Crystal record: SrTeO4 (P2/c)

This crystal was built from SrWO4 (P2/c; itself a constructed crystal) by replacing W by Te.

How was it computed?
The geometry is from PBEsol (our DFT code, 420 eV cutoff) under symmetry constraints. Single-point runs followed with the hybrid HSE06 (our DFT code). Values from the machine-learned potential PET-MAD-S 1.6+D3(BJ) follow a separate relaxation.

Computing times, on virtual CPUs of a shared AMD EPYC server
Method | k-points | One run
PBEsol (our DFT code) | 5×4×5 | 26 s on 1 CPU
v2-sregTM (VASP) | 5×4×5 | not given
r2SCAN (VASP) | 5×4×5 | not given
HSE06 (our DFT code) | 3×3×3 | 47 s on 1 CPU
DD-r2SCANH (our DFT code) | 3×3×3 | 74 s on 1 CPU
HSE06+BSE (VASP) | 5×5×5 | not given
PET-MAD-S 1.6+D3(BJ) | n/a | under 1 s on 1 CPU
One run is the wall time to compute the 12-atom cell from scratch, at fixed geometry with those k-points, plus any analysis of its bands, orbitals and charges, which differs between methods. One run of DD-r2SCANH (our DFT code) leaves out the run for its permittivity. The time of a method with +BSE in its name includes its semilocal bands and screening, but not the run whose gap it borrows.

Spin-orbit coupling is left out of the properties listed below, though the crystal holds Te.

Where are the atoms?
data_SrTeO4
_symmetry_space_group_name_H-M 'P2/c'
_symmetry_Int_Tables_number 13
_cell_length_a 5.456
_cell_length_b 6.034
_cell_length_c 5.307
_cell_angle_alpha 90
_cell_angle_beta 93.91
_cell_angle_gamma 90
loop_
_atom_site_label
_atom_site_fract_x
_atom_site_fract_y
_atom_site_fract_z
O1 0.2601 0.145 0.1373
O2 0.309 0.5877 0.0529
Sr1 0 0.1875 0.75
Te1 0.5 0.3452 0.25

What does the calculation predict?
Property | Method and value
Band gap (eV) | PBEsol gives 1.88, HSE06 gives 3.58
Formation energy (eV/atom) | PBEsol gives −1.801
Volume per atom (Å³) | PBEsol gives 14.53, PET-MAD-S 1.6+D3(BJ) gives 14.38
Mean static permittivity | PBEsol gives 11.8
Harmonic-mean electron mass (m_e) | PBEsol gives 0.503
Harmonic-mean hole mass (m_e) | PBEsol gives 2.45

In PBEsol the gap is direct; the valence edge is mainly O p; the conduction edge is mainly O p, Te s and Sr s. The hybrid DD-r2SCANH in our DFT code disagrees on the band gap, giving 5.03 eV. Excitons were added by the Bethe-Salpeter equation (HSE06+BSE, in VASP), on r2SCAN bands moved rigidly to the gap of HSE06. In tests, such excitons' binding energies lay 10 to 90% above those of published calculations. The ions are held still. In a polar crystal their screening weakens the real binding, at times severalfold if it is well under 1 eV. In HSE06+BSE, the lowest direct exciton's binding energy is 1.01 eV. The binding energy counts from the smallest direct gap, and that exciton is dark or weak.

What is known of its stability?
At 0 K, PBEsol finds almost no stiffness against one strain, though r2SCAN in the program VASP finds no imaginary vibration at the zone centre.